Relaxed structures from a DFT study of a Si dangling bond (backed by two Si and one O) near the interface of HfO2/SiO2 on Si(001) (model 2)

They can include metastable forms and reference structures, such as a clean host or a free molecule. Learned potentials proposed many of the starting structures, and made any amorphous part.

A periodic cell (H7Hf66O260Si244, charge -1), relaxed in HSE06:
577
Lattice="10.8885 10.8885 0 -10.8885 10.8885 0 -0.2638 -0.329 39.0348" pbc="T T T"
O -2.938 7.979 0.214
O 7.946 7.97 0.221
O 2.736 8.081 0.239
O 2.729 18.951 0.283
Si 3.941 9.288 0.377
O -8.219 13.461 0.381
O 2.661 13.455 0.377
Si 1.673 6.922 0.596
Si -1.863 9.166 0.577
Si 9 9.167 0.574
Si 1.64 17.777 0.623
Si -1.922 3.429 0.75
Si -4.049 6.875 0.69
Si 6.787 6.912 0.714
Si -9.31 12.312 0.75
Si -3.527 12.516 0.664
Si 7.349 12.507 0.66
Si -7.054 9.18 0.758
Si 1.614 12.259 0.769
Si -1.914 14.327 0.762
Si -7.143 14.605 0.82
Si 3.745 14.581 0.817
Si -0.1 8.024 1.75
Si -0.128 18.905 1.753
Si -2.862 5.235 1.927
Si -5.422 13.407 1.872
Si 5.459 13.389 1.876
Si -2.886 16.136 1.919
Si -0.118 2.527 1.975
Si 5.264 8.12 2.014
Si 2.76 10.628 1.976
Si -0.105 13.392 1.964
Si 2.622 5.33 2.074
Si -5.527 8.023 2.093
Si -8.223 10.72 2.054
Si 8.074 10.747 2.058
Si -2.797 10.752 2.054
Si 2.613 16.186 2.079
Si -1.419 6.636 3.198
Si 1.243 9.358 3.241
Si -1.437 17.513 3.207
Si 1.213 3.946 3.338
Si -6.795 12.084 3.316
Si 4.072 12.051 3.291
Si -4.196 14.804 3.334
Si 1.201 14.813 3.347
Si 6.688 14.798 3.324
Si 1.207 20.221 3.268
Si 4.043 6.653 3.382
Si -4.192 9.425 3.403
Si 6.665 9.402 3.375
Si -1.368 12.028 3.398
Si 9.512 12.025 3.389
Si 4.016 17.506 3.409
Si -2.773 7.992 4.629
Si 2.601 8.005 4.644
Si 2.67 13.441 4.62
Si -8.226 13.459 4.632
Si -2.79 18.887 4.616
Si -0.126 5.308 4.678
Si -0.039 10.659 4.718
Si 5.346 10.743 4.75
Si -2.795 13.433 4.662
Si 8.093 13.435 4.661
Si -5.537 16.143 4.719
Si 5.361 16.129 4.732
Si -0.131 16.19 4.677
Si 2.596 18.891 4.663
Si -0.055 21.557 4.732
Si -5.544 10.745 4.766
Si -1.462 3.921 6.031
Si -4.143 6.635 6.013
Si 1.268 6.647 6.022
Si -6.932 9.354 6.048
Si 3.957 9.354 6.036
Si -9.564 12.073 6.011
Si 1.325 12.069 6.006
Si -1.464 14.807 6.036
Si -4.146 17.524 6.008
Si 1.258 17.524 6.03
Si -1.451 20.213 6.049
Si -1.438 9.333 6.051
Si -4.149 12.103 6.062
Si 6.734 12.098 6.053
Si -6.9 14.796 6.061
Si 3.981 14.784 6.06
Si -0.062 2.547 7.354
Si -2.811 5.279 7.397
Si 2.621 5.287 7.392
Si -5.537 7.98 7.369
Si -0.08 7.979 7.409
Si 5.349 7.983 7.362
Si -8.257 10.721 7.418
Si -2.806 10.711 7.396
Si 2.635 10.719 7.412
Si 8.08 10.714 7.393
Si -0.059 13.431 7.351
Si 5.378 13.45 7.414
Si -5.514 13.452 7.417
Si -2.815 16.17 7.395
Si 2.623 16.171 7.394
Si -0.084 18.868 7.41
Si 1.272 3.912 8.737
Si -4.176 9.334 8.733
Si 6.711 9.333 8.729
Si -6.871 12.072 8.745
Si -1.43 12.086 8.726
Si 4.017 12.071 8.742
Si 9.457 12.086 8.726
Si 1.271 14.798 8.738
Si -1.448 6.624 8.755
Si 3.993 6.64 8.756
Si 1.269 9.351 8.765
Si -4.158 14.825 8.778
Si 6.73 14.823 8.778
Si -1.451 17.511 8.756
Si 3.991 17.526 8.759
Si 1.267 20.238 8.767
Si -0.104 5.253 10.104
Si -2.814 7.981 10.107
Si 2.639 8.005 10.139
Si -5.526 10.695 10.087
Si -0.13 10.689 10.098
Si 5.364 10.696 10.084
Si -8.227 13.45 10.075
Si 2.663 13.448 10.074
Si -2.748 13.473 10.112
Si 8.14 13.473 10.112
Si -0.104 16.141 10.103
Si -5.537 16.176 10.129
Si 5.353 16.174 10.13
Si -2.815 18.871 10.105
Si 2.639 18.894 10.14
Si -0.131 21.578 10.099
Si 1.231 6.622 11.446
Si -9.624 12.074 11.355
Si -4.125 12.06 11.374
Si 1.265 12.074 11.354
Si 6.763 12.06 11.373
Si 1.23 17.509 11.447
Si -4.16 6.637 11.489
Si -1.491 9.339 11.498
Si -6.869 9.373 11.499
Si 4.02 9.373 11.496
Si -6.874 14.786 11.475
Si 4.014 14.785 11.475
Si -4.16 17.526 11.488
Si -1.492 20.227 11.498
Si -1.414 3.939 11.551
Si -1.414 14.827 11.551
Si 2.585 10.772 12.749
Si -5.441 13.383 12.75
Si 5.448 13.382 12.75
Si 0.023 2.514 12.803
Si 2.603 5.271 12.779
Si -0.147 7.943 12.846
Si -2.856 10.744 12.829
Si 8.032 10.744 12.83
Si -8.304 10.773 12.751
Si 0.023 13.402 12.802
Si 2.603 16.159 12.779
Si -0.147 18.831 12.846
Si -2.839 5.295 12.915
Si -5.468 8.031 12.862
Si 5.42 8.032 12.861
Si -2.839 16.183 12.914
Si 4.003 6.622 14.084
Si 1.26 9.358 14.079
Si -6.917 12.136 14.073
Si -1.397 12.069 14.104
Si 3.972 12.136 14.073
Si 9.491 12.069 14.105
Si 4.003 17.51 14.085
Si 1.26 20.247 14.079
Si 1.379 3.844 14.22
Si -4.155 14.7 14.224
Si 1.379 14.732 14.22
Si 6.733 14.699 14.224
Si -1.541 6.689 14.343
Si -4.224 9.479 14.306
Si 6.664 9.478 14.306
Si -1.542 17.577 14.343
Si -5.926 15.78 15.299
Si 4.962 15.779 15.3
Si -0.345 4.929 15.367
Si -8.082 8.17 15.355
Si 2.807 8.17 15.355
Si -0.238 10.535 15.423
Si -7.493 13.997 15.408
Si 3.395 13.997 15.408
Si -0.345 15.818 15.366
Si -0.238 21.423 15.424
Si -2.504 2.661 15.532
Si -6.012 10.538 15.525
Si 4.876 10.538 15.525
Si -2.504 13.55 15.532
Si -2.605 8.461 15.68
Si 8.283 8.461 15.68
O -1.459 3.859 15.895
O -7.018 9.296 15.888
O 3.87 9.296 15.888
O -1.459 14.748 15.895
O -1.356 9.467 15.999
O -1.357 20.355 16
O 2.087 7.473 16.638
H -10.477 11.168 16.604
H 0.412 11.169 16.603
O 2.087 18.362 16.639
H 5.267 5.241 16.716
O 0.436 5.352 16.712
H 5.266 16.128 16.717
O 0.437 16.24 16.711
O -2.832 12.788 16.938
O 8.056 12.788 16.938
O -5.83 11.283 16.976
O 5.058 11.283 16.975
O -7.093 13.591 16.981
O 3.795 13.59 16.98
O -3.318 8.323 17.172
O 7.57 8.323 17.172
Si 1.187 6.484 17.517
Si 1.187 17.372 17.517
Si -6.238 12.565 17.891
Si 4.65 12.565 17.891
O 0.025 7.363 18.21
O 0.025 18.251 18.21
Si -3.277 12.346 18.431
Si 7.611 12.346 18.431
O 2.128 5.638 18.537
O -3.305 10.708 18.502
O 7.582 10.708 18.501
O 2.128 16.526 18.537
Si -3.31 9.098 18.6
Si 7.578 9.098 18.6
O -4.803 12.944 18.588
O 6.085 12.944 18.588
O -6.982 7.417 19.079
O 3.906 7.418 19.079
O -7.293 12.37 19.137
O 3.595 12.37 19.137
O -2.008 8.588 19.433
O -6.753 9.948 19.396
O 4.137 9.949 19.397
O -2.007 19.478 19.432
O -2.244 2.026 19.548
O -4.569 8.546 19.495
O 6.32 8.545 19.495
O -2.243 12.915 19.548
Si -0.545 7.901 19.604
Si -0.546 18.789 19.604
Si 3.069 6.183 19.712
Si 3.069 17.071 19.712
Si -6.141 8.541 19.872
Si 4.748 8.541 19.872
Si -7.26 11.213 20.231
Si 3.629 11.213 20.232
O 4.164 5.158 20.268
O 0.562 8.782 20.31
O 4.164 16.045 20.268
O 0.563 19.67 20.309
O -0.421 3.794 20.58
O -0.925 6.596 20.559
O -0.421 14.683 20.58
O -0.925 17.485 20.559
Si -1.244 2.392 20.807
O -4.119 5.798 20.775
Si -1.244 13.28 20.807
O -4.119 16.687 20.775
O 2.019 6.575 20.913
O 2.019 17.463 20.913
O -0.16 1.147 20.998
O -8.668 10.777 20.954
O 2.22 10.777 20.955
O -0.16 12.035 20.998
Si -5.479 15.998 21.296
Si 5.409 15.998 21.296
O -6.644 8.371 21.423
O 4.244 8.371 21.423
O -6.305 11.558 21.472
O 4.583 11.559 21.473
Hf -2.633 6.716 21.681
Hf 1.954 8.512 21.727
O -5.318 14.452 21.687
O 5.57 14.452 21.688
Hf -2.633 17.604 21.682
Hf 1.954 19.4 21.727
Hf 0.238 5.243 21.825
O -3.901 10.474 21.757
O 6.986 10.474 21.756
Hf 0.238 16.131 21.826
Si -9.878 11.436 21.926
Si 1.011 11.436 21.926
O -2.11 2.439 22.185
O -2.109 13.327 22.186
O -1.794 8.655 22.268
O -1.795 19.544 22.267
Si -5.213 11.101 22.527
Si 5.676 11.101 22.527
O -4.075 7.949 22.639
O 6.814 7.949 22.639
Si -3.206 9.349 22.703
Si 7.682 9.35 22.702
O -10.21 10.024 22.704
O 0.679 10.024 22.705
O -1.7 5.452 22.788
O -5.815 5.751 22.808
O 5.074 5.751 22.808
O -1.699 16.34 22.788
O -9.237 12.482 22.93
O 1.651 12.482 22.93
O 0.573 7.365 22.983
O 0.573 18.253 22.983
O -0.012 3.732 23.085
O 2.027 5.027 23.135
O -0.012 14.62 23.085
O 2.027 15.915 23.135
O -7.971 8.186 23.527
O 2.918 8.186 23.527
O -4.838 12.372 23.473
O 6.05 12.372 23.473
Hf -5.97 7.725 23.634
Hf 4.918 7.725 23.634
Hf -5.486 14.426 23.624
Hf 5.402 14.426 23.624
O -5.527 9.969 23.673
O 5.361 9.97 23.673
Hf -1.777 3.325 23.927
Hf -1.777 14.213 23.927
Hf -0.504 8.858 24.046
Hf -0.505 19.746 24.045
Hf 1.612 3.198 24.133
O -2.819 10.018 24.123
O 8.071 10.019 24.122
Hf 1.612 14.086 24.134
O -3.691 3.982 24.278
O -7.211 13.709 24.326
O 3.678 13.708 24.326
O -3.691 14.87 24.278
Hf 1.961 6.565 24.477
Hf 1.961 17.453 24.477
O -1.927 7.72 24.983
O -1.927 18.609 24.983
O -0.131 2.414 25.215
O 3.819 6.557 25.188
Hf -4.211 11.285 25.243
Hf 6.678 11.285 25.243
O -0.131 13.302 25.216
O 3.819 17.445 25.188
O -4.744 7.52 25.288
O 6.145 7.52 25.288
O -2.621 12.747 25.273
O 8.267 12.747 25.272
O 0.657 5.229 25.372
O 0.057 10.247 25.442
O 0.657 16.117 25.372
O 0.057 21.135 25.44
O 0.659 7.827 25.617
O 0.659 18.715 25.617
O -1.792 4.486 25.91
O -5.667 15.268 25.864
O 5.221 15.268 25.864
O -1.792 15.374 25.91
Hf -0.91 6.341 26.136
O -5.062 12.859 26.141
O 5.827 12.858 26.142
Hf -0.911 17.229 26.135
O 2.043 3.334 26.152
O 2.043 14.222 26.152
Hf -1.08 0.835 26.302
Hf -1.081 11.724 26.304
Hf -3.714 3.605 26.401
Hf -3.37 8.564 26.431
Hf 7.518 8.564 26.432
Hf -6.964 13.642 26.427
Hf 3.925 13.641 26.428
Hf -3.714 14.494 26.402
O -5.181 10.046 26.453
O 5.708 10.046 26.453
O -2.677 10.495 26.563
O 8.212 10.495 26.562
Hf -5.715 6.3 26.77
Hf 5.174 6.301 26.771
Hf 0.223 3.707 27.033
Hf 0.223 14.595 27.034
O -7.793 8.801 27.234
O 3.096 8.801 27.235
Hf -9.689 9.425 27.18
Hf 1.2 9.426 27.182
O -7.54 11.874 27.276
O 3.348 11.873 27.276
O -4.044 5.233 27.535
O -1.911 7.563 27.482
O -4.044 16.121 27.536
O -1.911 18.451 27.481
O -1.151 2.325 27.692
O -1.151 13.214 27.693
O -4.596 7.776 27.834
O 6.293 7.776 27.835
O 0.073 0.064 27.894
O -0.195 5.537 27.874
O 0.071 10.953 27.896
O -0.195 16.425 27.874
Hf -6.4 10.133 28.143
Hf 4.489 10.133 28.143
O 3.835 6.214 28.262
O -3.653 13.688 28.307
O 7.236 13.689 28.307
O -7.015 14.401 28.332
O 3.873 14.4 28.332
O 3.834 17.101 28.262
O 1.114 2.726 28.543
O 0.748 7.996 28.48
O 1.114 13.613 28.544
O 0.748 18.884 28.48
O -4.426 10.127 29.082
O 6.463 10.127 29.082
O -8.571 10.029 29.212
O 2.317 10.03 29.213
Hf -7.987 12.794 29.189
Hf 2.901 12.792 29.19
Hf -0.966 7.116 29.309
Hf -8.167 7.727 29.288
Hf 2.721 7.728 29.289
Hf -0.966 18.003 29.308
O -6.279 11.733 29.443
O 4.611 11.733 29.442
Hf -0.371 1.379 29.463
Hf -3.72 4.493 29.529
Hf -0.371 12.268 29.465
Hf -3.72 15.382 29.529
O -6.421 8.617 29.641
O 4.468 8.617 29.641
Hf -4.279 12.164 29.584
Hf 6.61 12.164 29.584
O -2.271 11.658 29.663
O 8.619 11.658 29.662
O -2.018 5.445 29.768
O -2.017 16.331 29.767
Hf -4.472 8.14 29.87
Hf 6.416 8.14 29.871
Hf 4.135 4.795 30.025
O -4.95 6.038 29.993
O 5.939 6.038 29.993
Hf 4.135 15.682 30.024
O -2.337 8.429 30.08
O -2.337 19.317 30.079
O -5.234 14.093 30.267
O 5.654 14.093 30.267
O 2.719 6.052 30.535
O -9.374 12.14 30.502
O 1.514 12.14 30.504
O 2.72 16.94 30.536
O 2.901 3.284 30.821
O -0.384 10.491 30.819
O 10.505 10.49 30.816
O 2.901 14.171 30.821
O -0.162 6.429 31.012
O -0.162 17.317 31.012
O -0.39 2.839 31.054
O 1.81 8.23 31.107
O -0.39 13.727 31.056
O 1.81 19.118 31.106
Hf -9.254 10.198 31.208
Hf 1.634 10.198 31.212
Hf -2.364 10.32 31.272
Hf 8.526 10.319 31.269
O -3.037 3.792 31.365
O -3.037 14.681 31.366
O -3.882 11.995 31.52
O 7.008 11.995 31.519
Hf -1.189 4.709 31.586
Hf -1.188 15.596 31.586
O -4.103 9.179 31.68
O 6.787 9.179 31.679
Hf 1.386 2.727 32.039
Hf 1.387 13.614 32.042
O -7.509 10.386 32.082
O 3.379 10.387 32.083
O -5.929 15.652 32.14
O 4.959 15.652 32.141
Hf 1.548 6.53 32.274
Hf -4.748 13.771 32.326
Hf 6.14 13.769 32.326
Hf 1.548 17.418 32.273
O 0.799 4.581 32.49
O 0.801 15.47 32.49
O -5.528 7.445 32.639
O 5.361 7.445 32.636
O -9.742 11.639 32.927
O 1.146 11.64 32.931
O -6.214 12.523 32.867
O 4.674 12.523 32.865
Si -4.703 8.751 33.14
Si 6.185 8.751 33.139
Si -6.143 6.019 33.18
Si 4.747 6.019 33.179
O -2.035 10.346 33.239
O 8.857 10.345 33.236
O -1.882 5.358 33.294
Si -6.691 11.05 33.29
Si 4.197 11.05 33.292
O -1.877 16.249 33.294
O 3.179 6.231 33.372
O 3.178 17.119 33.374
O 0.575 7.592 33.615
O 0.58 18.482 33.616
O -5.561 9.975 33.749
O 5.33 9.977 33.746
O -3.488 8.441 34.169
O 7.403 8.44 34.166
O -4.332 14.218 34.186
O 6.552 14.217 34.188
O 1.591 2.63 34.395
Si -9.206 11.826 34.447
O 1.594 13.519 34.398
O -5.271 5.766 34.501
O 5.622 5.766 34.497
Si 1.683 11.825 34.452
Si -2.339 9.539 34.614
Si 8.549 9.539 34.611
O -7.715 11.261 34.57
O 3.174 11.262 34.569
Si -1.647 5.14 34.866
Si -1.644 16.028 34.866
O -0.694 3.816 35.019
O -0.69 14.705 35.019
Si 0.034 7.64 35.119
Si 0.034 18.53 35.117
Si -4.496 4.542 35.219
O -0.974 8.906 35.228
Si -4.493 15.431 35.219
O -0.974 19.794 35.228
O -0.871 6.368 35.532
O -0.864 17.254 35.533
Si 0.803 3.574 35.551
Si 0.804 14.457 35.555
O -3.013 4.966 35.696
O -10.113 11.291 35.652
O 0.774 11.295 35.656
O -3.01 15.855 35.694
O 1.625 4.911 35.778
O -2.984 10.393 35.843
O 7.906 10.397 35.836
O 1.627 15.797 35.787
O 1.325 7.537 36.125
O 1.325 18.429 36.128
O -5.406 15.145 36.511
O 5.48 15.148 36.514
Si 1.931 6.17 36.78
Si 1.927 17.058 36.779
O 0.736 2.66 36.876
O 3.547 6.162 36.948
O 0.738 13.55 36.882
Si 0.242 1.12 37.018
Si 0.247 12.008 37.031
O 3.543 17.062 36.961
O -1.353 1.06 37.105
O -1.352 11.953 37.105
Si -2.533 10.862 37.323
Si 8.348 10.86 37.32
Si 4.688 5.18 37.574
Si 4.683 16.067 37.574
O -3.756 11.569 38.14
O 7.134 11.579 38.133
O 1.14 5.873 38.173
O -1.905 9.634 38.194
O 8.977 9.633 38.192
O 1.14 16.777 38.178
O -10.017 11.344 38.337
O 0.864 11.337 38.346
H -1.807 3.488 38.401
O 5.768 6.036 38.406
O -5.127 6.051 38.401
H -1.812 14.374 38.406
O 3.946 4.094 38.485
O 3.944 14.991 38.495
H -6.693 9.444 38.581
